Relaxed structures from a DFT study of the I2 stacking fault on (0001) in a random hcp Ru0.833Rh0.167 alloy

They can include metastable forms and reference structures, such as a clean host or a free molecule. Learned potentials proposed many of the starting structures, and made any amorphous part.

The alloy (Rh12Ru60), relaxed in r2SCAN:
72
Lattice="8.1123 -4.6836 0 0 9.3673 0 1.3521 0.7806 12.8946" pbc="T T T"
Ru 4.067 0.786 1.046
Ru 5.415 -1.558 1.078
Ru 8.12 -1.564 1.069
Ru 1.349 0.782 1.074
Ru 6.762 0.781 1.072
Ru 2.708 3.118 1.08
Ru 5.413 3.117 1.063
Ru 8.108 3.126 1.073
Ru 1.347 5.455 1.073
Rh 4.058 5.466 1.07
Ru 6.764 5.468 1.067
Rh 2.696 7.811 1.056
Ru 8.112 -3.121 3.192
Rh 4.053 -0.785 3.193
Ru 6.781 -0.787 3.182
Ru 2.694 1.563 3.19
Rh 5.417 1.567 3.201
Ru 8.12 1.561 3.191
Ru 1.353 3.899 3.19
Ru 4.059 3.903 3.196
Ru 6.762 3.91 3.19
Ru 2.698 6.24 3.213
Ru 5.419 6.245 3.195
Ru 1.337 8.592 3.19
Ru 8.124 -1.561 5.34
Ru 1.343 0.784 5.334
Ru 6.766 0.784 5.349
Ru 2.699 3.121 5.32
Ru 5.413 3.123 5.337
Ru 8.1 3.122 5.336
Ru 1.345 5.445 5.323
Ru 4.059 5.448 5.304
Ru 6.763 5.459 5.336
Rh 2.684 7.81 5.337
Rh 5.417 -1.56 5.351
Ru 4.053 0.8 5.353
Ru 2.697 1.561 7.445
Ru 8.112 -3.117 7.455
Ru 4.049 -0.776 7.472
Ru 6.764 -0.779 7.469
Ru 5.412 1.563 7.464
Ru 8.111 1.56 7.457
Ru 1.347 3.893 7.461
Rh 4.061 3.895 7.452
Ru 6.766 3.902 7.461
Rh 2.702 6.246 7.474
Ru 5.409 6.246 7.461
Ru 1.342 8.591 7.457
Ru 5.409 -1.569 9.592
Ru 8.074 -1.549 9.6
Rh 1.347 0.762 9.608
Ru 4.069 0.77 9.583
Ru 6.759 0.791 9.577
Rh 2.705 3.127 9.622
Ru 5.443 3.113 9.623
Ru 8.102 3.1 9.59
Ru 1.334 5.466 9.598
Ru 4.071 5.501 9.624
Ru 6.736 5.47 9.585
Ru 2.719 7.803 9.629
Ru 6.783 -2.355 11.814
Ru 2.674 0.003 11.804
Rh 5.401 0.008 11.798
Rh 8.145 -0.004 11.809
Ru 1.357 2.329 11.838
Ru 4.062 2.353 11.84
Ru 6.75 2.386 11.823
Ru 2.723 4.685 11.842
Ru 5.403 4.678 11.803
Ru 8.115 4.679 11.847
Ru 1.354 7.042 11.838
Ru 4.034 6.992 11.791

The alloy (Rh12Ru60), relaxed in r2SCAN:
72
Lattice="8.1123 -4.6836 0 0 9.3673 0 -1.3521 -0.7806 12.8932" pbc="T T T"
Rh 4.029 -2.328 1.081
Rh 6.779 -2.343 1.094
Ru -0.007 -0.007 1.078
Ru 2.701 0.017 1.101
Ru 5.374 0.019 1.077
Ru 1.372 2.338 1.092
Ru 4.055 2.346 1.109
Ru 6.748 2.337 1.06
Ru 5.406 4.639 1.108
Ru 0.042 4.684 1.094
Ru 2.702 4.672 1.097
Ru 1.339 7.019 1.093
Ru 6.759 -3.897 3.212
Ru 2.703 -1.569 3.246
Ru 5.4 -1.561 3.236
Ru 1.348 0.784 3.233
Ru 4.053 0.781 3.234
Rh 6.756 0.774 3.231
Ru 0.006 3.122 3.233
Ru 2.705 3.125 3.242
Ru 5.407 3.125 3.241
Ru 1.362 5.458 3.232
Ru 4.056 5.466 3.243
Rh 0.002 7.811 3.231
Ru 4.045 -2.342 5.348
Ru 2.703 -0.003 5.346
Ru 5.4 0.004 5.345
Ru 4.056 2.346 5.342
Rh 6.755 -2.333 5.357
Rh -0.004 -0.008 5.373
Ru 1.365 2.35 5.356
Ru 6.752 2.333 5.385
Ru 0.008 4.685 5.373
Ru 2.706 4.682 5.357
Ru 5.401 4.68 5.364
Ru 1.35 7.009 5.371
Ru 6.769 -3.908 7.522
Ru 2.692 -1.574 7.485
Rh 5.405 -1.564 7.51
Ru 1.345 0.78 7.484
Rh 4.053 0.797 7.486
Ru 6.769 0.785 7.501
Ru 0.011 3.124 7.502
Ru 2.71 3.134 7.495
Ru 5.414 3.134 7.507
Ru 1.358 5.457 7.502
Ru 4.049 5.463 7.497
Ru 0.003 7.804 7.517
Ru 4.051 -2.342 9.621
Ru 6.757 -2.339 9.63
Ru -0.004 -0.006 9.629
Rh 2.705 -0.009 9.63
Ru 5.414 0.007 9.64
Rh 1.356 2.343 9.623
Ru 6.76 2.343 9.615
Ru 4.065 2.353 9.631
Ru 0 4.681 9.622
Ru 2.709 4.688 9.624
Ru 5.41 4.692 9.621
Ru 1.352 7.016 9.622
Ru 6.771 0.799 11.748
Ru 6.805 -3.933 11.761
Ru 2.689 -1.542 11.788
Rh 5.411 -1.539 11.776
Ru 1.341 0.778 11.787
Ru 4.069 0.803 11.777
Ru 0.005 3.124 11.788
Ru 2.701 3.122 11.771
Ru 5.42 3.112 11.771
Rh 4.045 5.448 11.763
Ru 1.324 5.462 11.758
Ru 0.003 7.802 11.754

The alloy (Rh12Ru60), relaxed in r2SCAN:
72
Lattice="8.1123 -4.6836 0 0 9.3673 0 0 -1.5612 12.8942" pbc="T T T"
Ru 6.78 -3.942 1.025
Ru 2.693 -1.557 0.993
Ru 1.36 0.762 1.015
Ru 4.037 0.788 1.015
Ru 6.752 0.843 1.036
Rh 0.024 3.112 1.03
Ru 2.712 3.127 1.028
Ru 5.41 3.121 0.995
Ru 8.104 3.13 1.018
Ru 4.027 5.438 1.025
Ru 1.365 5.477 0.996
Rh 5.38 -1.559 1.062
Ru 8.084 -4.665 3.2
Ru 6.736 -2.356 3.249
Ru 2.727 0.017 3.233
Ru 5.403 0.005 3.237
Rh 8.102 -0.007 3.236
Ru 1.386 2.332 3.234
Ru 6.738 2.347 3.243
Ru 2.74 4.668 3.238
Rh 1.362 7.03 3.22
Ru 4.075 -2.351 3.254
Ru 4.052 2.334 3.251
Ru 5.411 4.689 3.254
Ru 5.401 -3.121 5.378
Rh 8.111 -3.118 5.37
Rh 1.352 -0.79 5.381
Ru 4.059 -0.78 5.374
Ru 6.753 -0.777 5.363
Ru 2.714 1.564 5.381
Ru 5.411 1.563 5.374
Ru 8.111 1.558 5.394
Ru 1.357 3.904 5.388
Ru 4.056 3.901 5.381
Ru 6.763 3.902 5.388
Ru 2.696 6.231 5.383
Ru 4.036 -2.356 7.487
Rh 6.759 -2.343 7.519
Ru 0.009 -0.01 7.532
Ru 2.693 -0.004 7.495
Rh 5.405 0.011 7.502
Ru 1.364 2.343 7.505
Ru 4.058 2.347 7.493
Ru 6.771 2.35 7.505
Ru 0.008 4.69 7.501
Ru 2.705 4.675 7.507
Ru 5.402 4.676 7.495
Ru 1.351 7.019 7.522
Ru 5.402 -3.125 9.627
Ru 8.107 -3.121 9.641
Rh 2.705 1.568 9.642
Ru 1.347 3.907 9.649
Ru 4.06 3.911 9.635
Ru 6.761 3.911 9.633
Ru 2.699 6.235 9.648
Ru 1.342 -0.788 9.655
Rh 4.059 -0.787 9.653
Ru 6.771 -0.77 9.659
Ru 5.421 1.578 9.661
Ru 0.001 6.241 9.651
Ru 4.045 -2.342 11.773
Rh 6.757 -2.333 11.77
Ru 0.005 0 11.769
Ru 2.704 0.005 11.786
Ru 5.41 0.004 11.783
Ru 1.363 2.338 11.774
Ru 4.052 2.339 11.774
Ru 6.77 2.345 11.768
Ru 0.001 4.687 11.769
Ru 2.701 4.681 11.775
Rh 5.406 4.682 11.767
Ru 1.349 7.021 11.764

The alloy (Rh12Ru60), relaxed in r2SCAN:
72
Lattice="8.1123 -4.6836 0 0 9.3673 0 1.3521 -0.7806 12.8945" pbc="T T T"
Rh 5.398 -1.559 1.042
Rh 8.115 -1.555 1.03
Ru 1.355 0.773 1.019
Ru 4.048 0.78 1.027
Ru 6.758 0.794 1.021
Ru 2.707 3.123 1.025
Ru 5.412 3.127 1.02
Ru 8.115 3.126 1.01
Ru 1.351 5.466 1.017
Ru 4.056 5.453 1.023
Ru 6.761 5.459 1.025
Ru 2.693 7.803 1.016
Ru 2.71 1.581 3.147
Ru 2.734 6.229 3.146
Ru 8.102 -3.129 3.165
Rh 1.355 -0.767 3.168
Ru 4.076 -0.782 3.181
Ru 6.745 -0.783 3.19
Rh 8.101 1.547 3.174
Ru 5.384 1.566 3.152
Ru 1.371 3.908 3.177
Ru 4.048 3.9 3.157
Ru 6.74 3.914 3.163
Ru 5.41 6.241 3.177
Ru 6.729 -2.355 5.379
Rh 2.72 -0.015 5.376
Ru 5.421 -0.005 5.369
Ru 8.112 0.025 5.355
Rh 1.352 2.346 5.365
Ru 4.084 2.358 5.394
Ru 6.764 2.363 5.388
Ru 2.702 4.691 5.384
Ru 5.412 4.686 5.389
Ru 8.086 4.684 5.387
Ru 1.347 7.001 5.413
Ru 4.061 7.007 5.39
Ru 5.394 -1.567 7.517
Rh 8.114 -1.56 7.525
Ru 1.357 0.778 7.547
Ru 4.048 0.777 7.512
Rh 6.758 0.788 7.523
Ru 2.71 3.122 7.519
Ru 5.411 3.122 7.522
Ru 8.121 3.13 7.522
Ru 1.362 5.465 7.528
Ru 4.059 5.458 7.537
Ru 6.759 5.461 7.524
Ru 2.706 7.803 7.531
Ru 8.12 -4.681 9.639
Ru 6.756 -2.345 9.635
Ru 2.702 4.686 9.649
Ru 5.413 4.685 9.636
Ru 1.356 7.022 9.644
Ru 2.695 -0.01 9.654
Rh 5.412 -0.007 9.667
Ru 8.125 0.01 9.661
Ru 1.35 2.337 9.656
Rh 4.057 2.344 9.652
Ru 6.775 2.359 9.667
Ru 4.05 7.013 9.651
Ru 5.384 -1.561 11.795
Rh 8.111 -1.547 11.766
Ru 1.362 0.773 11.789
Ru 4.052 0.782 11.818
Ru 6.757 0.789 11.809
Ru 2.716 3.126 11.79
Ru 5.403 3.115 11.807
Ru 8.124 3.121 11.791
Ru 1.354 5.476 11.79
Ru 4.05 5.462 11.796
Rh 6.757 5.454 11.779
Ru 2.7 7.801 11.788

The alloy (Rh12Ru60), relaxed in r2SCAN:
72
Lattice="8.1123 -4.6836 0 0 9.3673 0 -1.3521 0.7806 12.8946" pbc="T T T"
Ru 1.358 0.769 1.035
Ru 4.048 0.786 1.045
Ru 6.758 0.798 1.046
Rh 0.007 3.123 1.047
Ru 2.715 3.124 1.046
Ru 5.412 3.126 1.05
Ru 1.358 5.466 1.029
Ru 6.767 5.45 1.049
Ru 0.003 7.806 1.015
Ru 2.695 7.802 1.032
Rh 5.396 -1.56 1.062
Ru 4.055 5.449 1.061
Ru 5.41 -3.12 3.179
Ru 4.056 -0.783 3.189
Ru 6.755 -0.78 3.177
Ru -0.001 1.564 3.155
Ru 2.701 1.568 3.167
Ru 5.403 1.565 3.158
Ru 1.359 3.898 3.177
Ru 4.06 3.903 3.166
Ru 6.759 3.904 3.17
Rh -0.001 6.238 3.175
Ru 2.714 6.242 3.154
Rh 1.352 8.585 3.165
Ru 2.73 -1.571 5.326
Ru 5.393 -1.569 5.307
Rh 1.358 0.784 5.337
Ru 4.067 0.779 5.281
Ru 6.751 0.791 5.327
Rh -0.008 3.134 5.328
Ru 2.724 3.142 5.294
Ru 5.411 3.12 5.303
Ru 6.732 5.447 5.293
Ru 1.377 5.468 5.305
Ru 4.051 5.46 5.312
Ru -0.03 7.793 5.33
Ru 6.771 -2.364 7.543
Ru 2.684 -0.037 7.534
Rh 5.421 -0.002 7.51
Ru 1.333 2.332 7.517
Rh 4.056 2.363 7.515
Ru 6.792 2.358 7.532
Ru 0.005 4.701 7.522
Ru 2.696 4.704 7.523
Ru 5.419 4.709 7.538
Ru 1.356 7.027 7.547
Ru 4.037 7.017 7.529
Ru -0.009 9.361 7.536
Ru 5.41 -3.119 9.665
Ru 4.05 -0.782 9.65
Ru 6.755 -0.78 9.67
Ru -0.003 1.558 9.674
Rh 2.706 1.559 9.67
Ru 5.412 1.569 9.68
Rh 1.353 3.904 9.66
Ru 4.067 3.912 9.686
Ru 6.759 3.899 9.668
Ru -0.006 6.244 9.676
Ru 2.71 6.245 9.67
Ru 1.348 8.582 9.678
Ru 6.774 -2.348 11.783
Ru 2.684 0.003 11.807
Rh 5.408 0.013 11.777
Ru 1.348 2.343 11.827
Ru 6.76 2.349 11.798
Ru 4.052 2.351 11.811
Ru 0.013 4.684 11.797
Ru 2.702 4.675 11.804
Ru 5.415 4.68 11.797
Ru 1.348 7.022 11.789
Rh 4.053 7.019 11.795
Ru -0.004 9.366 11.784

The alloy (Rh12Ru60), relaxed in r2SCAN:
72
Lattice="8.1123 -4.6836 0 0 9.3673 0 0 1.5612 12.8944" pbc="T T T"
Ru 1.359 0.775 1.037
Ru 6.756 0.801 1.044
Ru 2.719 3.127 1.05
Ru 5.406 3.125 1.047
Ru 1.356 5.466 1.038
Ru 0.003 7.806 1.024
Ru 2.7 7.805 1.03
Rh 5.393 -1.558 1.077
Ru 4.048 0.786 1.051
Rh 0.007 3.131 1.058
Ru 4.058 5.448 1.061
Ru 6.765 5.455 1.057
Ru 8.108 -3.121 3.171
Ru 4.054 -0.784 3.209
Ru 6.751 -0.782 3.196
Rh 8.11 1.55 3.186
Ru 2.706 1.571 3.179
Ru 5.402 1.562 3.184
Ru 1.369 3.896 3.193
Ru 4.06 3.9 3.19
Ru 6.75 3.905 3.196
Ru 2.717 6.236 3.189
Ru 5.409 6.244 3.206
Rh 1.353 8.587 3.175
Ru 5.401 -1.56 5.315
Rh 8.109 -1.556 5.315
Rh 1.354 0.775 5.323
Ru 4.056 0.78 5.302
Ru 6.751 0.786 5.311
Ru 2.72 3.124 5.319
Ru 5.407 3.122 5.307
Ru 8.109 3.115 5.336
Ru 1.355 5.462 5.315
Ru 4.059 5.461 5.316
Ru 6.759 5.467 5.305
Ru 2.699 7.797 5.316
Ru 4.051 3.926 7.431
Ru 2.716 6.248 7.44
Ru 5.394 6.224 7.45
Ru 8.111 -3.143 7.488
Ru 4.032 -0.794 7.458
Rh 6.757 -0.79 7.475
Ru 2.676 1.561 7.46
Rh 5.404 1.566 7.461
Ru 1.378 3.911 7.464
Ru 6.763 3.909 7.455
Ru 0.022 6.255 7.452
Ru 1.347 8.584 7.46
Ru 6.779 -2.356 9.678
Ru 2.705 -0.013 9.687
Ru 5.394 -0.023 9.659
Ru 1.324 2.332 9.677
Rh 4.051 2.329 9.671
Ru 6.781 2.369 9.664
Ru 0.002 4.688 9.673
Rh 2.691 4.699 9.661
Ru 5.435 4.693 9.69
Ru 8.108 4.686 9.677
Ru 1.345 7.05 9.686
Ru 4.065 7.043 9.667
Rh 5.406 -1.563 11.814
Ru 1.351 0.78 11.816
Ru 4.047 0.784 11.815
Rh 6.758 0.79 11.788
Ru 0.012 3.122 11.815
Ru 2.704 3.124 11.833
Ru 5.406 3.129 11.825
Ru 1.363 5.462 11.817
Ru 4.056 5.458 11.819
Ru 6.765 5.461 11.824
Ru 0 7.81 11.818
Ru 2.702 7.799 11.822

The alloy (Rh12Ru60), relaxed in r2SCAN:
72
Lattice="8.1123 -4.6836 0 0 9.3673 0 1.3521 0.7806 12.8947" pbc="T T T"
Rh 5.399 -1.559 1.075
Rh 8.117 -1.558 1.066
Ru 1.355 0.774 1.058
Ru 4.053 0.782 1.075
Ru 6.758 0.792 1.065
Ru 2.714 3.13 1.068
Ru 5.409 3.129 1.073
Ru 8.114 3.119 1.054
Ru 1.353 5.463 1.063
Ru 4.061 5.454 1.079
Ru 6.761 5.462 1.071
Ru 2.703 7.806 1.061
Ru 8.108 -3.119 3.182
Ru 4.059 -0.783 3.213
Ru 6.754 -0.781 3.21
Ru 2.708 1.573 3.176
Ru 5.406 1.566 3.185
Rh 8.111 1.552 3.196
Ru 1.368 3.9 3.197
Ru 4.061 3.906 3.19
Ru 6.756 3.912 3.194
Ru 2.721 6.235 3.188
Ru 5.409 6.248 3.211
Rh 1.355 8.588 3.185
Ru 5.392 -1.56 5.331
Rh 8.109 -1.553 5.323
Rh 1.355 0.773 5.338
Ru 4.056 0.78 5.315
Ru 6.745 0.789 5.325
Ru 2.723 3.129 5.336
Ru 5.406 3.122 5.317
Ru 1.362 5.466 5.343
Ru 4.059 5.456 5.343
Ru 6.752 5.46 5.338
Ru 2.703 7.792 5.346
Ru 8.107 3.114 5.364
Ru 2.696 1.557 7.447
Ru 8.123 -3.125 7.479
Ru 4.043 -0.787 7.458
Rh 6.756 -0.781 7.475
Rh 5.4 1.571 7.461
Ru 8.113 1.561 7.454
Ru 1.358 3.903 7.461
Ru 4.061 3.906 7.46
Ru 6.761 3.908 7.457
Ru 2.709 6.237 7.457
Ru 5.401 6.244 7.45
Ru 1.355 8.587 7.47
Ru 5.393 -1.576 9.601
Ru 8.11 -1.569 9.595
Ru 1.314 0.78 9.615
Rh 4.055 0.76 9.619
Ru 6.778 0.794 9.637
Rh 2.692 3.139 9.607
Ru 8.114 3.12 9.588
Ru 5.443 3.155 9.601
Ru 1.34 5.48 9.582
Ru 4.065 5.477 9.613
Ru 6.753 5.468 9.579
Ru 2.691 7.783 9.594
Rh 6.756 -2.367 11.807
Ru 2.7 -0.004 11.826
Ru 5.371 0.022 11.821
Rh 8.12 0.025 11.781
Ru 1.372 2.306 11.816
Ru 6.75 2.346 11.825
Ru 2.745 4.699 11.819
Ru 5.393 4.651 11.819
Ru 8.135 4.671 11.835
Ru 1.364 7.045 11.829
Ru 4.046 7.024 11.829
Ru 4.062 2.346 11.851
